Relaxed structures: P-4m2 InGaAs2(100) [zincblende (110)] on Fddd Ag2SeO4(011)

2 cells of InGaAs2(100) on 1 of Ag2SeO4(011), with [001] along [100]; the film is strained by +0.5% and +0.4% in the plane and −0.2% along its normal. The learned potential PET-MAD placed the film on the substrate, for up to three pairs of terminations. DFT then relaxed up to 6 Å on each side of the interface, with the rest of the substrate held and the rest of the film rigid, and the same atoms of each slab alone.

The interface (24 Ag, 24 As, 12 Ga, 12 In, 48 O and 12 Se atoms), relaxed in r2SCAN+rVV10:
132
Lattice="5.9573 0 0 0 8.2914 0 0 0 61.44" pbc="T T F"
O 0.469 3.708 6.709
O 0.989 7.856 6.707
Ag 2.938 0.35 7.218
Ag 4.484 4.503 7.224
O 4.939 1.056 7.78
O 2.476 5.207 7.77
Se 1.495 3.872 7.981
Se 5.93 8.019 7.989
O 2.473 2.545 8.136
O 4.957 6.689 8.155
O 0.647 4.029 9.409
O 0.832 8.184 9.409
Ag 4.545 2.665 9.506
Ag 2.879 6.81 9.506
Ag 1.508 1.816 10.569
Ag 5.94 5.958 10.57
O 3.529 0.468 10.716
O 3.917 4.615 10.715
O 5.404 1.95 11.905
O 2.043 6.096 11.905
Se 4.468 0.583 12.08
Se 2.979 4.729 12.08
O 2.043 3.361 12.255
O 5.404 7.507 12.255
O 3.532 0.706 13.453
O 3.914 4.852 13.453
Ag 0 3.542 13.556
Ag 1.489 7.688 13.556
Ag 2.979 2.66 14.653
Ag 4.468 6.806 14.653
O 0.936 1.351 14.756
O 0.554 5.497 14.756
O 5.022 2.841 15.954
O 2.425 6.987 15.954
Se 0 1.474 16.129
Se 1.489 5.619 16.129
O 5.022 0.106 16.304
O 2.425 4.252 16.304
O 0.936 1.597 17.502
O 0.554 5.742 17.502
Ag 2.979 0.287 17.605
Ag 4.468 4.433 17.605
Ag 1.489 3.551 18.702
Ag 0 7.697 18.702
O 3.532 2.241 18.805
O 3.914 6.387 18.805
O 5.404 3.732 20.003
O 2.043 7.878 20.003
Se 4.468 2.364 20.178
Se 2.979 6.51 20.178
O 5.404 0.997 20.353
O 2.043 5.143 20.353
O 3.532 2.487 21.551
O 3.914 6.633 21.551
Ag 1.489 1.178 21.654
Ag 0 5.324 21.654
Ag 4.468 0.296 22.751
Ag 2.979 4.441 22.751
O 0.936 3.132 22.854
O 0.554 7.278 22.854
O 2.425 0.477 24.052
O 5.022 4.623 24.052
Se 0 3.255 24.227
Se 1.489 7.401 24.227
O 5.022 1.888 24.402
O 2.425 6.033 24.402
O 0.937 3.369 25.588
O 0.542 7.506 25.585
Ag 4.437 6.206 25.742
Ag 3.023 2.068 25.765
Ag 0.223 1.17 26.755
Ag 1.298 5.364 26.823
O 3.381 4.17 26.921
O 4.089 8.132 27.089
O 2.185 1.381 28.209
O 5.062 2.606 28.238
Se 4.295 4.074 28.296
O 5.372 5.327 28.278
Se 3.028 8.262 28.349
O 2.015 6.975 28.435
O 3.352 4.185 29.641
O 3.971 0.008 29.778
Ag 0.115 1.756 29.975
Ag 5.898 6.948 29.957
In 2.981 4.028 31.791
As 1.452 6.111 31.754
As 1.578 1.871 31.885
In 3.102 8.085 31.871
As 4.797 4.04 33.715
As 4.832 8.159 33.808
Ga 0.205 1.958 33.875
Ga 0.25 6.098 33.859
In 3.203 4.019 35.828
As 1.574 1.961 35.916
As 1.583 6.08 35.917
In 3.166 8.167 35.855
Ga 0.183 1.952 37.938
As 4.772 4.026 37.937
Ga 0.183 6.097 37.938
As 4.772 8.171 37.937
As 1.561 1.934 39.998
In 3.16 4.006 39.998
As 1.561 6.079 39.998
In 3.16 8.151 39.998
Ga 0.183 1.952 42.059
As 4.772 4.026 42.058
Ga 0.183 6.097 42.059
As 4.772 8.171 42.058
As 1.561 1.934 44.119
In 3.16 4.006 44.119
As 1.561 6.079 44.119
In 3.16 8.151 44.119
Ga 0.183 1.952 46.179
As 4.772 4.026 46.179
Ga 0.183 6.097 46.179
As 4.772 8.171 46.179
As 1.561 1.934 48.24
In 3.16 4.006 48.24
As 1.561 6.079 48.24
In 3.16 8.151 48.24
Ga 0.164 1.938 50.269
As 4.741 4.012 50.334
Ga 0.164 6.084 50.269
As 4.741 8.157 50.334
As 1.578 1.935 52.306
As 1.578 6.081 52.306
In 3.189 4.008 52.498
In 3.189 8.154 52.498
Ga 5.747 1.933 53.957
Ga 5.747 6.079 53.957
As 4.65 4.005 54.722
As 4.65 8.15 54.722

The strained slab of P-4m2 InGaAs2(100) [zincblende (110)] alone (24 As, 12 Ga and 12 In atoms), relaxed in r2SCAN+rVV10:
48
Lattice="5.9573 0 0 0 8.2914 0 0 0 38.4" pbc="T T F"
As 1.298 1.938 7.624
As 1.299 6.083 7.624
In 2.7 4.012 8.26
In 2.7 8.158 8.26
Ga 0.156 1.942 9.813
Ga 0.155 6.088 9.813
As 4.738 4.015 9.86
As 4.738 8.161 9.859
As 1.496 1.945 11.925
In 3.113 4.017 11.948
As 1.496 6.09 11.925
In 3.113 8.162 11.948
Ga 0.144 1.945 13.992
As 4.733 4.019 13.992
Ga 0.144 6.091 13.992
As 4.733 8.165 13.992
As 1.521 1.927 16.053
In 3.121 3.999 16.053
As 1.521 6.073 16.053
In 3.121 8.145 16.053
Ga 0.144 1.945 18.113
As 4.733 4.019 18.113
Ga 0.144 6.091 18.113
As 4.733 8.165 18.113
As 1.521 1.927 20.174
In 3.121 3.999 20.174
As 1.521 6.073 20.174
In 3.121 8.145 20.174
Ga 0.144 1.945 22.234
As 4.733 4.019 22.234
Ga 0.144 6.091 22.234
As 4.733 8.165 22.234
As 1.521 1.927 24.295
In 3.121 3.999 24.295
As 1.521 6.073 24.295
In 3.121 8.145 24.295
Ga 0.125 1.932 26.324
Ga 0.125 6.078 26.324
As 4.702 4.005 26.389
As 4.702 8.151 26.389
As 1.538 1.929 28.361
As 1.538 6.074 28.361
In 3.15 4.002 28.552
In 3.15 8.148 28.552
Ga 5.708 1.927 30.011
Ga 5.708 6.073 30.011
As 4.611 3.998 30.776
As 4.611 8.144 30.776

The interface (24 Ag, 24 As, 12 Ga, 12 In, 48 O and 12 Se atoms), relaxed in r2SCAN+rVV10:
132
Lattice="5.9573 0 0 0 8.2914 0 0 0 61.44" pbc="T T F"
O 0.469 3.708 6.92
O 0.989 7.856 6.919
Ag 2.938 0.35 7.43
Ag 4.484 4.503 7.436
O 4.939 1.056 7.992
O 2.476 5.207 7.981
Se 1.495 3.872 8.193
Se 5.93 8.019 8.2
O 2.473 2.545 8.348
O 4.957 6.689 8.367
O 0.647 4.029 9.62
O 0.832 8.184 9.62
Ag 4.545 2.665 9.717
Ag 2.879 6.81 9.717
Ag 1.508 1.816 10.78
Ag 5.94 5.958 10.781
O 3.529 0.468 10.928
O 3.917 4.615 10.927
O 5.404 1.95 12.117
O 2.043 6.096 12.117
Se 4.468 0.583 12.292
Se 2.979 4.729 12.292
O 2.043 3.361 12.467
O 5.404 7.507 12.467
O 3.532 0.706 13.665
O 3.914 4.852 13.665
Ag 0 3.542 13.767
Ag 1.489 7.688 13.767
Ag 2.979 2.66 14.865
Ag 4.468 6.806 14.865
O 0.936 1.351 14.967
O 0.554 5.497 14.967
O 5.022 2.841 16.166
O 2.425 6.987 16.166
Se 0 1.474 16.341
Se 1.489 5.619 16.341
O 5.022 0.106 16.516
O 2.425 4.252 16.516
O 0.936 1.597 17.714
O 0.554 5.742 17.714
Ag 2.979 0.287 17.816
Ag 4.468 4.433 17.816
Ag 1.489 3.551 18.914
Ag 0 7.697 18.914
O 3.532 2.241 19.016
O 3.914 6.387 19.016
O 5.404 3.732 20.215
O 2.043 7.878 20.215
Se 4.468 2.364 20.39
Se 2.979 6.51 20.39
O 5.404 0.997 20.564
O 2.043 5.143 20.564
O 3.532 2.487 21.763
O 3.914 6.633 21.763
Ag 1.489 1.178 21.865
Ag 0 5.324 21.865
Ag 4.468 0.296 22.963
Ag 2.979 4.441 22.963
O 0.936 3.132 23.065
O 0.554 7.278 23.065
O 2.425 0.477 24.263
O 5.022 4.623 24.263
Se 0 3.255 24.438
Se 1.489 7.401 24.438
O 5.022 1.888 24.613
O 2.425 6.033 24.613
O 0.974 3.366 25.777
O 0.525 7.501 25.78
Ag 4.303 6.345 25.921
Ag 3.093 2.149 26.013
Ag 0.267 1.251 26.971
Ag 0.959 5.408 27.041
O 4.548 8.023 27.681
O 2.297 1.193 28.09
O 4.644 2.677 28.133
O 4.692 5.325 28.065
O 2.301 3.964 28.23
O 2.238 6.821 28.465
Se 3.15 8.166 28.574
Se 3.859 4.035 28.685
Ag 5.848 6.812 29.595
Ag 5.895 1.808 29.782
O 3.756 0.071 30.151
O 4.041 4.11 30.355
As 1.342 6.21 31.528
As 1.448 2.023 31.651
Ga 2.675 4.148 31.773
Ga 2.689 8.227 31.855
In 5.765 2.087 33.675
As 4.16 4.154 33.74
In 5.81 6.187 33.671
As 4.223 8.265 33.753
As 1.414 2.068 35.765
Ga 2.785 4.138 35.792
As 1.426 6.21 35.772
Ga 2.791 8.286 35.78
In 5.77 2.062 37.836
As 4.171 4.136 37.836
In 5.77 6.208 37.836
As 4.171 8.282 37.836
Ga 2.793 0.008 39.896
As 1.425 2.082 39.896
Ga 2.793 4.154 39.896
As 1.425 6.228 39.896
In 5.77 2.062 41.957
As 4.171 4.136 41.957
In 5.77 6.208 41.957
As 4.171 8.282 41.957
Ga 2.793 0.008 44.017
As 1.425 2.082 44.017
Ga 2.793 4.154 44.017
As 1.425 6.228 44.017
In 5.77 2.062 46.078
As 4.171 4.136 46.078
In 5.77 6.208 46.078
As 4.171 8.282 46.078
Ga 2.793 0.008 48.138
As 1.425 2.082 48.138
Ga 2.793 4.154 48.138
As 1.425 6.228 48.138
As 4.148 0.007 50.205
In 5.765 2.079 50.183
As 4.148 4.153 50.205
In 5.765 6.225 50.183
Ga 2.807 0.004 52.319
As 1.431 2.077 52.275
Ga 2.807 4.149 52.319
As 1.431 6.223 52.275
In 5.351 2.075 53.874
In 5.351 6.221 53.874
As 3.95 0.001 54.506
As 3.95 4.147 54.506

The strained slab of P-4m2 InGaAs2(100) [zincblende (110)] alone (24 As, 12 Ga and 12 In atoms), relaxed in r2SCAN+rVV10:
48
Lattice="5.9573 0 0 0 8.2914 0 0 0 38.4" pbc="T T F"
As 1.282 2.08 7.624
As 1.282 6.227 7.624
Ga 2.38 0.009 8.388
Ga 2.379 4.155 8.389
In 5.778 2.085 9.848
In 5.778 6.23 9.848
As 4.168 0.012 10.039
As 4.168 4.157 10.039
As 1.374 2.087 12.012
As 1.374 6.233 12.012
Ga 2.755 0.014 12.077
Ga 2.755 4.16 12.077
As 4.15 0.01 14.106
In 5.75 2.082 14.106
As 4.15 4.155 14.106
In 5.75 6.227 14.106
Ga 2.773 0.028 16.166
As 1.405 2.102 16.166
Ga 2.773 4.173 16.166
As 1.405 6.247 16.166
As 4.15 0.01 18.227
In 5.75 2.082 18.227
As 4.15 4.155 18.227
In 5.75 6.227 18.227
Ga 2.773 0.028 20.287
As 1.405 2.102 20.287
Ga 2.773 4.173 20.287
As 1.405 6.247 20.287
As 4.15 0.01 22.348
In 5.75 2.082 22.348
As 4.15 4.155 22.348
In 5.75 6.227 22.348
Ga 2.773 0.028 24.408
As 1.405 2.102 24.408
Ga 2.773 4.173 24.408
As 1.405 6.247 24.408
As 4.128 0.027 26.475
In 5.745 2.099 26.453
As 4.128 4.172 26.475
In 5.745 6.245 26.453
As 1.41 2.096 28.545
As 1.41 6.242 28.545
Ga 2.786 0.023 28.589
Ga 2.786 4.169 28.589
In 5.33 2.094 30.144
In 5.33 6.24 30.144
As 3.93 0.02 30.776
As 3.93 4.166 30.776
